Relaxed structures from a DFT study of the midpoint of the slip by 1/3[1-100] on (0001) in a random hcp Ru0.833Pt0.167 alloy

They can include metastable forms and reference structures, such as a clean host or a free molecule. Learned potentials proposed many of the starting structures, and made any amorphous part.

The alloy (Pt12Ru60), relaxed in r2SCAN with the slip held at 50% of its length:
72
Lattice="8.1581 -4.7101 0 0 9.4202 0 -0.6798 -0.3925 13.0231" pbc="T T T"
Pt 0.694 0.415 1.214
Pt 7.464 2.721 1.197
Ru 2.065 2.797 1.217
Ru 3.379 5.132 1.208
Ru 6.095 5.111 1.212
Ru 2.083 7.445 1.241
Ru 4.767 -1.947 1.283
Ru 7.462 -1.943 1.27
Ru 6.114 0.337 1.285
Ru 3.42 0.388 1.308
Ru 4.732 2.727 1.27
Ru 0.667 5.06 1.26
Ru 7.498 -3.531 3.39
Ru 3.386 -1.175 3.388
Ru 6.135 -1.172 3.384
Ru 2.023 1.169 3.396
Ru 4.778 1.155 3.368
Ru 7.478 1.164 3.392
Ru 0.659 3.529 3.381
Pt 3.373 3.522 3.354
Ru 6.158 3.534 3.377
Ru 1.987 5.909 3.353
Pt 4.77 5.907 3.373
Ru 0.677 8.238 3.419
Ru 7.476 -1.958 5.518
Ru 0.674 0.378 5.513
Ru 3.394 0.37 5.468
Ru 6.153 0.358 5.506
Ru 1.987 2.734 5.535
Pt 4.785 2.742 5.533
Ru 7.501 2.74 5.528
Ru 0.651 5.09 5.516
Ru 6.153 5.119 5.547
Ru 2.021 7.479 5.522
Ru 4.78 -1.929 5.559
Pt 3.371 5.142 5.576
Ru 0.652 8.216 7.649
Ru 7.447 -3.528 7.66
Ru 3.409 -1.203 7.663
Ru 6.141 -1.199 7.689
Pt 2.032 1.176 7.668
Pt 4.795 1.165 7.698
Ru 7.507 1.166 7.69
Ru 0.668 3.55 7.692
Ru 3.387 3.573 7.743
Ru 6.134 3.569 7.717
Ru 2.013 5.886 7.685
Ru 4.778 5.893 7.718
Ru 4.791 -1.959 9.815
Ru 7.476 -1.949 9.831
Ru 6.138 0.368 9.841
Ru 7.447 2.725 9.825
Ru 4.754 2.769 9.833
Ru 0.681 5.084 9.827
Ru 3.399 5.105 9.85
Ru 6.108 5.121 9.838
Pt 2.036 7.442 9.831
Pt 0.662 0.393 9.865
Ru 3.43 0.415 9.857
Ru 2.055 2.763 9.868
Ru 7.519 1.141 11.91
Ru 0.675 3.546 11.928
Ru 6.106 3.597 11.923
Ru 4.785 5.864 11.941
Ru 7.436 -3.493 11.967
Pt 3.413 -1.189 12.034
Ru 6.18 -1.207 11.951
Ru 2.003 1.194 12.004
Pt 4.798 1.214 12.005
Ru 3.387 3.574 11.963
Ru 2.016 5.824 12
Ru 0.628 8.2 11.998

The alloy (Pt12Ru60), relaxed in r2SCAN with the slip held at 50% of its length:
72
Lattice="8.1581 -4.7101 0 0 9.4202 0 0 -0.785 13.0231" pbc="T T T"
Ru 6.75 -3.888 1.039
Ru 2.75 3.185 1.012
Ru 4.076 5.482 1.024
Ru 5.489 -1.585 1.113
Ru 8.118 -1.554 1.056
Ru 6.832 0.735 1.109
Pt 1.373 0.838 1.115
Pt 8.137 3.137 1.119
Ru 5.418 3.192 1.058
Ru 1.361 5.428 1.082
Ru 4.08 0.788 1.207
Ru 2.716 7.775 1.153
Pt 4.036 3.072 3.302
Pt 5.455 5.504 3.34
Ru 2.655 5.555 3.346
Ru 4.076 -1.51 3.406
Ru 6.822 -1.537 3.398
Ru 0.022 0.772 3.435
Ru 2.682 0.751 3.449
Ru 5.491 0.763 3.41
Ru 8.149 0.773 3.417
Ru 1.326 3.135 3.401
Ru 6.856 3.118 3.426
Ru 1.353 7.851 3.434
Ru 8.152 -2.353 5.508
Ru 1.343 -0.016 5.529
Ru 4.082 -0.016 5.49
Ru 6.828 -0.035 5.517
Ru 2.677 2.343 5.524
Pt 5.454 2.358 5.529
Ru 1.355 4.702 5.501
Ru 6.815 4.728 5.528
Pt 4.053 4.752 5.546
Ru 0.017 7.05 5.539
Ru 2.715 7.079 5.508
Ru 5.456 -2.327 5.55
Ru 8.113 -3.914 7.649
Ru 1.337 7.821 7.626
Ru 4.087 -1.602 7.656
Ru 6.819 -1.593 7.669
Pt 2.71 0.788 7.661
Pt 5.481 0.776 7.705
Ru 1.337 3.162 7.666
Ru 4.066 3.179 7.725
Ru 6.821 3.18 7.707
Ru 0.039 5.484 7.662
Ru 2.693 5.485 7.676
Ru 5.46 5.5 7.701
Ru 5.472 -2.354 9.821
Ru 8.148 -2.331 9.829
Pt 1.332 0.009 9.846
Ru 4.115 0.012 9.842
Ru 6.834 -0.023 9.849
Ru 8.13 2.332 9.841
Ru 5.44 2.385 9.822
Ru 1.348 4.684 9.831
Ru 4.083 4.702 9.842
Ru 6.78 4.719 9.828
Pt 2.723 7.045 9.808
Ru 2.729 2.387 9.856
Ru 8.133 -3.918 11.987
Pt 4.064 -1.584 12.034
Ru 6.818 -1.586 11.982
Ru 2.719 0.802 11.973
Pt 5.465 0.802 12.005
Ru 1.35 3.142 11.964
Ru 4.077 3.164 11.956
Ru 6.809 3.174 11.964
Ru 0.025 5.473 11.961
Ru 2.689 5.468 12.021
Ru 5.446 5.493 11.961
Ru 1.35 7.833 11.99

The alloy (Pt12Ru60), relaxed in r2SCAN with the slip held at 50% of its length:
72
Lattice="8.1581 -4.7101 0 0 9.4202 0 0.6798 -0.3925 13.0184" pbc="T T T"
Ru 6.773 -3.908 1.104
Ru 5.456 -1.571 1.113
Ru 8.145 -1.558 1.11
Pt 1.374 0.795 1.1
Ru 6.804 0.758 1.126
Ru 2.725 3.148 1.078
Pt 8.146 3.113 1.105
Ru 5.427 3.167 1.109
Ru 1.36 5.467 1.107
Ru 4.075 5.499 1.064
Ru 2.727 7.828 1.124
Ru 4.088 0.795 1.156
Ru 4.073 -0.773 3.212
Ru 6.821 -0.753 3.223
Ru 5.453 1.546 3.196
Ru 8.161 1.51 3.241
Ru 1.322 3.92 3.212
Ru 6.846 3.918 3.248
Ru 2.673 6.303 3.224
Pt 5.436 -3.093 3.251
Ru 8.188 -3.128 3.256
Ru 1.366 -0.786 3.293
Ru 2.72 1.542 3.27
Pt 4.021 3.911 3.25
Ru 7.509 -4.268 5.549
Ru 3.371 -1.942 5.547
Ru 4.727 0.346 5.467
Ru 2.002 0.362 5.525
Ru 7.504 0.352 5.534
Ru 3.357 2.743 5.538
Pt 6.159 2.732 5.489
Ru 6.168 -1.925 5.584
Ru 0.673 2.757 5.569
Ru 1.996 5.104 5.551
Pt 4.767 5.115 5.552
Ru 0.714 7.468 5.563
Ru 4.766 -1.204 7.641
Ru 2.023 8.227 7.631
Ru 6.133 -3.53 7.687
Ru 7.502 -1.188 7.676
Ru 0.653 1.179 7.652
Pt 3.388 1.183 7.65
Pt 6.147 1.172 7.68
Ru 2.034 3.554 7.665
Ru 4.753 3.558 7.718
Ru 7.485 3.565 7.694
Ru 0.705 5.872 7.679
Ru 3.374 5.877 7.663
Ru 7.458 -4.306 9.815
Ru 6.158 -1.965 9.792
Pt 2.015 0.404 9.843
Ru 4.794 0.406 9.834
Ru 7.507 0.367 9.827
Ru 0.674 2.77 9.816
Ru 3.413 2.791 9.846
Ru 6.115 2.779 9.819
Ru 2.028 5.08 9.815
Ru 4.766 5.087 9.824
Ru 0.645 7.434 9.813
Pt 3.403 7.431 9.803
Ru 7.48 3.574 11.949
Pt 4.76 -1.194 11.995
Ru 7.514 -1.199 11.979
Ru 0.637 1.188 11.986
Ru 3.391 1.209 11.957
Pt 6.149 1.209 11.982
Ru 2.034 3.534 11.979
Ru 4.749 3.56 11.982
Ru 3.379 5.848 12.014
Ru 0.71 5.861 11.953
Ru 6.129 5.875 11.963
Ru 2.012 8.218 11.974

The alloy (Pt12Ru60), relaxed in r2SCAN with the slip held at 50% of its length:
72
Lattice="8.1581 -4.7101 0 0 9.4202 0 -0.6798 0.3925 13.0261" pbc="T T T"
Ru 2.725 3.163 1.05
Ru 4.071 5.494 1.04
Ru 6.774 -3.903 1.073
Ru 5.462 -1.56 1.099
Ru 6.8 0.739 1.129
Pt 1.372 0.804 1.095
Ru -0.011 3.165 1.113
Ru 5.427 3.155 1.093
Ru 1.358 5.466 1.114
Pt -0.02 7.817 1.086
Ru 2.737 7.824 1.129
Ru 4.09 0.789 1.162
Ru 5.46 1.545 3.226
Pt 4.05 3.919 3.222
Ru 2.679 6.296 3.234
Pt 5.44 -3.117 3.252
Ru 4.073 -0.783 3.267
Ru 6.809 -0.78 3.266
Ru 0.019 1.578 3.266
Ru 2.717 1.565 3.269
Ru 1.348 3.925 3.265
Ru 6.826 3.926 3.257
Ru -0.009 6.254 3.259
Ru 1.353 8.63 3.274
Ru 1.368 0.772 5.331
Ru 4.058 0.752 5.344
Ru 0.026 7.856 5.343
Ru 6.863 -3.915 5.395
Ru 2.669 -1.541 5.359
Ru 5.461 -1.507 5.429
Ru 6.812 0.743 5.372
Ru -0.01 3.15 5.351
Ru 2.665 3.1 5.38
Pt 5.494 3.121 5.404
Ru 1.31 5.503 5.371
Pt 4.071 5.521 5.47
Ru 3.443 -0.432 7.631
Pt 2.001 1.988 7.643
Ru 0.627 8.977 7.613
Ru 7.431 -2.746 7.695
Ru 6.163 -0.425 7.707
Ru 7.525 1.94 7.698
Pt 4.77 1.963 7.674
Ru 0.68 4.352 7.711
Ru 3.394 4.374 7.74
Ru 6.119 4.385 7.734
Ru 2.037 6.635 7.656
Ru 4.773 -2.744 7.76
Ru 6.106 -3.518 9.831
Ru 4.791 -1.164 9.794
Ru 7.48 -1.161 9.825
Pt 0.662 1.178 9.833
Ru 3.425 1.183 9.809
Ru 6.144 1.156 9.818
Ru 7.445 3.516 9.795
Ru 2.049 3.56 9.844
Ru 4.752 3.551 9.816
Ru 0.679 5.871 9.816
Ru 3.398 5.883 9.838
Pt 2.046 8.224 9.777
Ru 7.503 1.935 11.931
Ru 6.122 4.35 11.939
Ru 4.768 -2.753 11.963
Ru 7.45 -2.735 11.979
Pt 3.392 -0.406 11.998
Ru 6.16 -0.41 11.963
Ru 2.03 1.992 11.963
Pt 4.786 1.98 11.977
Ru 0.674 4.324 11.967
Ru 3.392 4.338 11.963
Ru 2.016 6.646 11.983
Ru 0.652 9.003 11.966

The alloy (Pt12Ru60), relaxed in r2SCAN with the slip held at 50% of its length:
72
Lattice="8.1581 -4.7101 0 0 9.4202 0 0 0.785 13.0226" pbc="T T T"
Ru 2.719 3.157 1.045
Ru 4.065 5.499 1.03
Ru 6.772 5.514 1.049
Ru 5.451 -1.555 1.088
Ru 8.143 -1.552 1.088
Ru 6.808 0.742 1.109
Pt 1.365 0.802 1.09
Pt 8.147 3.113 1.094
Ru 5.438 3.161 1.087
Ru 1.363 5.464 1.085
Ru 2.74 7.823 1.111
Ru 4.088 0.785 1.155
Ru 4.068 -0.775 3.246
Ru 5.464 1.546 3.222
Pt 4.047 3.902 3.206
Ru 2.664 6.307 3.233
Pt 5.449 6.303 3.22
Ru 6.829 -0.77 3.253
Ru 8.157 1.544 3.273
Ru 0.016 1.578 3.277
Ru 2.699 1.557 3.277
Ru 1.341 3.92 3.261
Ru 6.832 3.925 3.256
Ru 1.357 8.631 3.297
Ru 4.079 0.776 5.348
Ru 5.46 -1.545 5.402
Ru 1.346 0.771 5.381
Ru 6.823 0.758 5.381
Ru 0.003 3.145 5.39
Ru 2.689 3.122 5.426
Pt 5.455 3.139 5.412
Ru 1.343 5.485 5.403
Pt 4.054 5.53 5.432
Ru 6.821 5.507 5.414
Ru 0.011 7.836 5.406
Ru 2.702 7.87 5.379
Ru 8.101 -3.14 7.486
Ru 4.093 -0.833 7.464
Ru 6.817 -0.82 7.51
Pt 2.722 1.528 7.536
Ru 1.341 3.947 7.525
Ru 0.034 6.273 7.517
Ru 2.663 6.32 7.528
Ru 5.493 6.311 7.526
Ru 1.328 8.598 7.501
Pt 5.479 1.531 7.573
Ru 4.036 4.003 7.622
Ru 6.854 3.967 7.552
Ru 6.749 -3.142 9.831
Pt 2.721 -0.812 9.766
Ru 5.504 -0.784 9.795
Pt 1.333 1.616 9.818
Ru 4.097 1.648 9.849
Ru 5.451 3.93 9.836
Ru 8.115 3.907 9.835
Ru 1.349 6.224 9.833
Ru 4.094 6.222 9.822
Ru 8.129 -0.753 9.862
Ru 6.853 1.559 9.861
Ru 2.739 3.951 9.869
Ru 5.434 -2.357 11.932
Ru 6.808 4.744 11.943
Ru 0.034 7.047 11.932
Ru 8.132 -2.348 11.962
Ru 1.345 -0.016 11.953
Pt 4.072 -0.016 11.964
Ru 6.82 -0.014 11.958
Ru 2.705 2.38 11.955
Pt 5.471 2.376 11.985
Ru 1.35 4.711 11.978
Ru 4.075 4.726 11.968
Ru 2.7 7.031 11.969

The alloy (Pt12Ru60), relaxed in r2SCAN with the slip held at 50% of its length:
72
Lattice="8.1581 -4.7101 0 0 9.4202 0 0.6798 0.3925 13.0232" pbc="T T T"
Ru 2.735 3.139 1.032
Ru 4.071 5.493 1.028
Ru 5.458 -1.559 1.084
Ru 8.149 -1.55 1.093
Pt 1.366 0.8 1.081
Ru 4.081 0.789 1.142
Ru 6.789 0.755 1.09
Pt 8.139 3.107 1.086
Ru 5.427 3.155 1.071
Ru 1.356 5.477 1.098
Ru 6.778 5.515 1.056
Ru 2.749 7.834 1.111
Ru 4.073 -0.772 3.242
Ru 6.822 -0.771 3.231
Ru 5.458 1.54 3.21
Ru 1.339 3.924 3.226
Pt 4.049 3.906 3.196
Ru 2.669 6.306 3.207
Pt 5.451 6.308 3.227
Ru 8.173 -3.133 3.254
Ru 8.15 1.543 3.257
Ru 2.703 1.55 3.266
Ru 6.836 3.927 3.25
Ru 1.358 8.629 3.282
Ru 4.072 0.763 5.341
Ru 8.15 -1.564 5.393
Ru 5.453 -1.533 5.425
Ru 1.351 0.773 5.373
Ru 6.832 0.75 5.377
Ru 2.67 3.12 5.387
Pt 5.465 3.133 5.385
Ru 8.185 3.131 5.394
Ru 1.334 5.482 5.397
Pt 4.054 5.532 5.415
Ru 6.835 5.519 5.415
Ru 2.702 7.87 5.392
Ru 8.14 -3.137 7.526
Ru 4.071 -0.809 7.529
Ru 6.816 -0.801 7.546
Pt 2.719 1.571 7.547
Ru 8.184 1.565 7.542
Ru 1.343 3.93 7.535
Ru 2.702 6.272 7.541
Ru 1.342 8.618 7.512
Pt 5.473 1.558 7.554
Ru 4.062 3.961 7.592
Ru 6.816 3.956 7.553
Ru 5.452 6.293 7.559
Ru 5.466 -1.57 9.636
Ru 8.113 3.121 9.649
Ru 5.418 3.204 9.642
Ru 8.128 -1.554 9.655
Ru 6.86 0.733 9.652
Pt 1.328 0.799 9.744
Ru 4.158 0.79 9.715
Ru 2.724 3.223 9.701
Ru 1.341 5.465 9.661
Ru 4.116 5.475 9.664
Ru 6.778 5.484 9.653
Pt 2.703 7.818 9.701
Ru 3.322 1.973 11.916
Pt 6.142 1.992 11.933
Ru 6.136 -2.779 11.975
Ru 2.054 -0.437 12.004
Pt 4.774 -0.406 11.967
Ru 7.524 -0.416 11.982
Ru 0.642 2.016 12.012
Ru 2.048 4.337 12.006
Ru 4.74 4.333 11.963
Ru 7.471 4.381 11.968
Ru 0.713 6.624 11.969
Ru 3.38 6.646 12.021

The alloy (Pt12Ru60), relaxed in r2SCAN with the slip held at 50% of its length:
72
Lattice="8.1587 -4.7105 0 0 9.4209 0 -0.6799 -0.3925 13.0222" pbc="T T T"
Ru 4.853 -1.987 1.23
Ru 3.39 0.487 1.21
Ru 4.795 2.736 1.228
Pt 3.389 5.076 1.213
Ru 6.161 5.11 1.249
Pt 1.981 7.462 1.182
Ru 7.504 -1.986 1.299
Ru 0.658 0.421 1.286
Ru 6.132 0.411 1.285
Ru 2.002 2.729 1.277
Ru 7.439 2.756 1.27
Ru 0.639 5.055 1.265
Pt 3.395 -1.19 3.337
Ru 7.475 -3.54 3.39
Ru 6.159 -1.184 3.361
Ru 2.01 1.185 3.379
Pt 4.771 1.194 3.383
Ru 7.493 1.182 3.391
Ru 0.677 3.532 3.392
Ru 3.397 3.528 3.391
Ru 6.127 3.559 3.374
Ru 2.011 5.858 3.39
Ru 4.789 5.875 3.354
Ru 0.638 8.256 3.375
Ru 7.503 -1.963 5.526
Ru 0.665 0.413 5.53
Ru 6.145 0.408 5.544
Ru 2.021 2.743 5.503
Ru 7.442 2.747 5.519
Ru 4.786 2.753 5.523
Ru 0.656 5.073 5.512
Ru 3.416 5.069 5.464
Ru 6.13 5.09 5.529
Pt 2 7.471 5.534
Pt 4.787 -1.964 5.554
Ru 3.396 0.431 5.587
Ru 2.032 1.159 7.634
Ru 7.477 -3.533 7.666
Ru 3.412 -1.158 7.732
Ru 6.135 -1.167 7.722
Ru 4.788 1.17 7.691
Ru 7.454 1.174 7.685
Ru 0.634 3.516 7.666
Pt 3.426 3.516 7.655
Ru 6.141 3.54 7.693
Pt 2.032 5.881 7.706
Ru 4.796 5.89 7.709
Ru 0.631 8.264 7.688
Ru 4.768 -1.975 9.796
Ru 7.458 -1.962 9.835
Ru 3.429 0.393 9.815
Ru 6.128 0.4 9.821
Ru 7.46 2.727 9.832
Pt 2.043 2.766 9.839
Ru 6.106 5.107 9.842
Ru 2.026 7.464 9.832
Pt 0.666 0.383 9.851
Ru 4.791 2.742 9.851
Ru 0.649 5.104 9.853
Ru 3.437 5.121 9.879
Ru 4.773 1.223 11.942
Ru 6.125 3.519 11.931
Ru 2.034 5.878 11.886
Ru 7.46 -3.544 11.996
Pt 3.386 -1.175 11.992
Pt 6.151 -1.164 12.021
Ru 2.037 1.189 12.024
Ru 7.489 1.204 11.952
Ru 3.426 3.51 11.953
Ru 0.699 3.555 11.986
Ru 4.756 5.827 11.981
Ru 0.632 8.235 11.954

The alloy (Pt12Ru60), relaxed in r2SCAN with the slip held at 50% of its length:
72
Lattice="8.1587 -4.7105 0 0 9.4209 0 0 -0.7851 13.0226" pbc="T T T"
Ru 6.838 -3.936 1.076
Pt 2.669 -1.534 1.121
Ru 5.505 -1.55 1.125
Ru 1.324 0.809 1.07
Ru 4.086 0.84 1.062
Ru 6.805 0.819 1.057
Ru 0.026 3.131 1.101
Ru 2.698 3.097 1.1
Ru 5.471 3.101 1.081
Ru 8.12 3.13 1.083
Ru 1.316 5.463 1.082
Pt 4.086 5.477 1.125
Pt 4.083 -1.605 3.336
Ru 6.875 -1.588 3.363
Ru 0.007 0.782 3.435
Ru 2.665 0.828 3.384
Pt 5.451 0.8 3.369
Ru 1.341 3.139 3.411
Ru 4.077 3.174 3.388
Ru 6.816 3.188 3.406
Ru 2.684 5.446 3.41
Ru 0.032 5.487 3.413
Ru 5.477 5.454 3.421
Ru 1.274 7.861 3.384
Pt 5.462 -2.347 5.545
Ru 1.351 0.014 5.508
Ru 6.816 0.009 5.53
Ru 8.126 2.35 5.511
Ru 0.013 2.356 5.533
Ru 2.718 2.353 5.493
Ru 5.458 2.369 5.518
Ru 1.342 4.68 5.508
Ru 4.087 4.675 5.476
Ru 6.815 4.693 5.537
Pt 2.682 7.077 5.522
Ru 4.075 0.043 5.567
Ru 0.004 0.785 7.644
Ru 2.708 0.768 7.624
Ru 6.813 -1.552 7.7
Ru 4.085 -1.545 7.722
Ru 5.468 0.781 7.665
Ru 8.132 0.782 7.669
Ru 1.317 3.12 7.65
Pt 4.108 3.117 7.657
Ru 6.824 3.142 7.678
Pt 2.71 5.49 7.7
Ru 5.473 5.495 7.701
Ru 1.313 7.87 7.671
Ru 5.447 -2.372 9.774
Ru 8.14 -2.345 9.811
Pt 1.347 -0.018 9.833
Ru 4.115 0.005 9.801
Ru 6.814 0.021 9.806
Ru 8.133 2.33 9.833
Pt 2.724 2.377 9.845
Ru 6.777 4.709 9.845
Ru 2.707 7.054 9.827
Ru 5.477 2.352 9.862
Ru 1.326 4.716 9.856
Ru 4.111 4.731 9.892
Ru 2.7 5.472 11.938
Pt 4.072 -1.569 11.96
Pt 6.821 -1.565 11.976
Ru 0.003 0.773 11.996
Ru 2.712 0.805 12.027
Ru 5.45 0.821 11.967
Ru 1.383 3.138 12.012
Ru 4.092 3.122 11.997
Ru 6.801 3.137 11.983
Ru 0.005 5.511 11.989
Ru 5.453 5.476 11.993
Ru 1.319 7.845 11.99

The alloy (Pt12Ru60), relaxed in r2SCAN with the slip held at 50% of its length:
72
Lattice="8.1587 -4.7105 0 0 9.4209 0 0.6799 -0.3925 13.0202" pbc="T T T"
Ru 6.823 -3.919 1.108
Ru 5.474 -1.555 1.136
Ru 8.17 -1.588 1.123
Ru 1.34 0.786 1.102
Ru 4.082 0.819 1.089
Ru 6.809 0.789 1.121
Ru 2.715 3.131 1.093
Ru 5.457 3.135 1.093
Ru 8.127 3.139 1.114
Ru 1.33 5.481 1.101
Pt 4.091 5.484 1.109
Pt 2.685 7.857 1.117
Ru 8.167 -3.171 3.211
Ru 5.484 -3.141 3.229
Ru 6.865 -0.809 3.217
Ru 2.678 1.623 3.219
Ru 8.193 1.567 3.229
Ru 1.36 3.934 3.193
Ru 4.046 3.9 3.249
Ru 6.821 3.972 3.214
Pt 4.053 -0.755 3.267
Pt 5.455 1.607 3.266
Ru 2.682 6.186 3.263
Ru 1.294 8.633 3.267
Pt 6.162 -1.977 5.514
Pt 3.377 -1.949 5.516
Ru 2.007 0.443 5.539
Ru 7.481 0.435 5.543
Ru 3.377 2.719 5.521
Ru 1.974 5.044 5.507
Ru 4.792 5.084 5.459
Ru 4.786 0.429 5.596
Ru 0.714 2.76 5.553
Ru 6.159 2.752 5.572
Ru 7.49 5.074 5.578
Ru 0.628 7.459 5.559
Ru 0.678 1.181 7.645
Ru 3.389 1.156 7.623
Ru 2.014 3.515 7.644
Ru 6.14 -3.53 7.694
Ru 4.768 -1.166 7.713
Ru 7.489 -1.157 7.684
Ru 6.148 1.173 7.673
Pt 4.779 3.519 7.655
Ru 7.502 3.531 7.682
Ru 0.661 5.881 7.66
Pt 3.387 5.888 7.668
Ru 2.001 8.261 7.662
Ru 6.131 -1.973 9.766
Pt 2.028 0.375 9.821
Ru 4.797 0.399 9.788
Ru 7.491 0.411 9.796
Ru 6.158 2.737 9.847
Ru 0.658 2.76 9.785
Pt 3.402 2.762 9.84
Ru 2.008 5.11 9.84
Ru 7.462 5.107 9.821
Ru 0.659 7.433 9.819
Ru 3.382 7.448 9.818
Ru 4.784 5.123 9.872
Pt 4.747 -1.176 11.946
Ru 3.383 5.869 11.917
Pt 7.503 -1.171 11.972
Ru 0.686 1.161 11.998
Ru 3.395 1.191 12.027
Ru 6.134 1.218 11.976
Ru 2.051 3.531 12.01
Ru 4.776 3.522 11.981
Ru 7.488 3.531 11.98
Ru 0.679 5.901 11.986
Ru 6.137 5.864 11.967
Ru 1.988 8.236 11.984

The alloy (Pt12Ru60), relaxed in r2SCAN with the slip held at 50% of its length:
72
Lattice="8.1587 -4.7105 0 0 9.4209 0 -0.6799 0.3925 13.0235" pbc="T T T"
Ru 6.822 -3.927 1.094
Ru 5.486 -1.577 1.126
Ru 1.337 0.802 1.106
Ru 4.083 0.833 1.065
Ru 6.819 0.812 1.099
Ru 0.016 3.128 1.123
Ru 2.708 3.126 1.105
Ru 5.462 3.126 1.085
Ru 1.322 5.473 1.099
Pt 4.081 5.481 1.095
Ru -0.032 7.849 1.109
Pt 2.681 7.853 1.094
Pt 4.065 -0.776 3.249
Ru 6.844 -0.782 3.23
Ru -0.009 1.567 3.238
Ru 2.689 1.579 3.246
Ru 1.363 3.922 3.236
Ru 6.805 3.936 3.245
Ru 5.465 6.257 3.242
Pt 5.446 1.578 3.274
Ru 4.082 3.924 3.257
Ru 0.02 6.282 3.261
Ru 2.705 6.251 3.28
Ru 1.308 8.65 3.253
Ru 1.316 0.819 5.349
Ru 0.044 3.147 5.341
Ru 2.694 3.136 5.317
Ru 1.346 5.435 5.339
Ru 4.097 5.446 5.325
Pt 5.511 -1.591 5.438
Ru 6.834 0.799 5.407
Ru 5.454 3.17 5.408
Ru 6.803 5.467 5.353
Pt 2.696 7.845 5.428
Ru -0.05 7.865 5.366
Ru 4.042 0.866 5.485
Ru 2.053 1.917 7.598
Pt 3.416 4.321 7.615
Ru 0.633 9.037 7.639
Ru 4.791 -2.725 7.73
Ru 7.481 -2.745 7.672
Ru 3.442 -0.381 7.726
Ru 6.111 -0.378 7.741
Ru 4.818 1.951 7.71
Ru 7.46 1.962 7.72
Ru 0.604 4.304 7.671
Ru 6.147 4.308 7.702
Pt 2 6.681 7.692
Ru 4.76 -1.19 9.788
Ru 7.458 -1.174 9.787
Pt 0.683 1.169 9.807
Ru 3.428 1.184 9.78
Ru 6.129 1.193 9.814
Pt 2.046 3.542 9.81
Ru 4.789 3.53 9.836
Ru 7.466 3.526 9.817
Ru 0.653 5.885 9.835
Ru 6.107 5.885 9.809
Ru 2.021 8.247 9.823
Ru 3.421 5.892 9.857
Ru 2.023 6.646 11.91
Ru 4.776 6.64 11.949
Ru 7.477 -2.767 11.986
Pt 3.392 -0.388 11.955
Pt 6.149 -0.386 11.967
Ru 2.036 1.982 12.029
Ru 4.77 2.002 11.963
Ru 7.487 1.984 11.971
Ru 0.697 4.313 12
Ru 3.408 4.303 11.965
Ru 6.128 4.315 11.952
Ru 0.625 9.032 11.958

The alloy (Pt12Ru60), relaxed in r2SCAN with the slip held at 50% of its length:
72
Lattice="8.1587 -4.7105 0 0 9.4209 0 0 0.7851 13.0191" pbc="T T T"
Ru 5.484 -1.577 1.122
Ru 1.338 0.809 1.083
Ru 4.077 0.833 1.062
Ru 6.806 0.813 1.088
Ru 0.023 3.128 1.107
Ru 2.709 3.123 1.094
Ru 5.464 3.129 1.061
Ru 8.129 3.139 1.093
Ru 1.322 5.465 1.095
Pt 4.085 5.478 1.088
Ru 6.827 5.496 1.085
Pt 2.679 7.856 1.085
Ru 8.149 -3.149 3.249
Pt 4.067 -0.786 3.218
Ru 6.854 -0.79 3.225
Ru 2.679 1.594 3.248
Pt 5.455 1.592 3.248
Ru 1.363 3.923 3.247
Ru 6.82 3.948 3.246
Ru 5.47 6.249 3.241
Ru 4.07 3.929 3.268
Ru 2.692 6.235 3.277
Ru 0.019 6.278 3.257
Ru 1.304 8.654 3.256
Pt 5.45 -1.569 5.421
Ru 1.337 0.8 5.374
Ru 4.079 0.825 5.435
Ru 6.82 0.792 5.401
Ru 0.023 3.134 5.385
Ru 2.709 3.14 5.36
Ru 8.14 3.14 5.401
Ru 5.464 3.153 5.407
Ru 1.347 5.461 5.394
Ru 4.091 5.471 5.354
Ru 6.803 5.481 5.4
Pt 2.682 7.865 5.418
Ru 6.846 -0.776 7.531
Ru 0.003 1.553 7.468
Ru 2.686 1.557 7.455
Ru 5.494 1.562 7.492
Ru 8.121 1.555 7.507
Ru 1.299 3.879 7.496
Pt 4.105 3.867 7.54
Ru 6.828 3.932 7.516
Ru 4.094 -0.702 7.606
Pt 2.714 6.272 7.609
Ru 5.477 6.29 7.556
Ru 1.291 8.684 7.562
Ru 2.672 -0.853 9.791
Ru 5.48 -0.823 9.762
Ru 8.134 -0.74 9.791
Pt 1.355 1.572 9.792
Ru 4.126 1.554 9.755
Ru 6.806 1.6 9.839
Ru 8.137 3.891 9.85
Pt 2.719 3.971 9.823
Ru 6.766 -3.153 9.855
Ru 5.484 3.942 9.864
Ru 1.311 6.302 9.898
Ru 4.13 6.296 9.891
Ru 5.458 -2.374 11.947
Pt 4.067 0.002 11.918
Ru 5.434 2.383 11.938
Ru 2.704 7.047 11.92
Ru 1.321 0 11.951
Pt 6.818 0.004 11.966
Ru 0.011 2.345 11.968
Ru 2.719 2.367 12.003
Ru 8.154 2.374 11.982
Ru 1.372 4.701 11.988
Ru 4.096 4.697 11.966
Ru 6.814 4.711 11.958
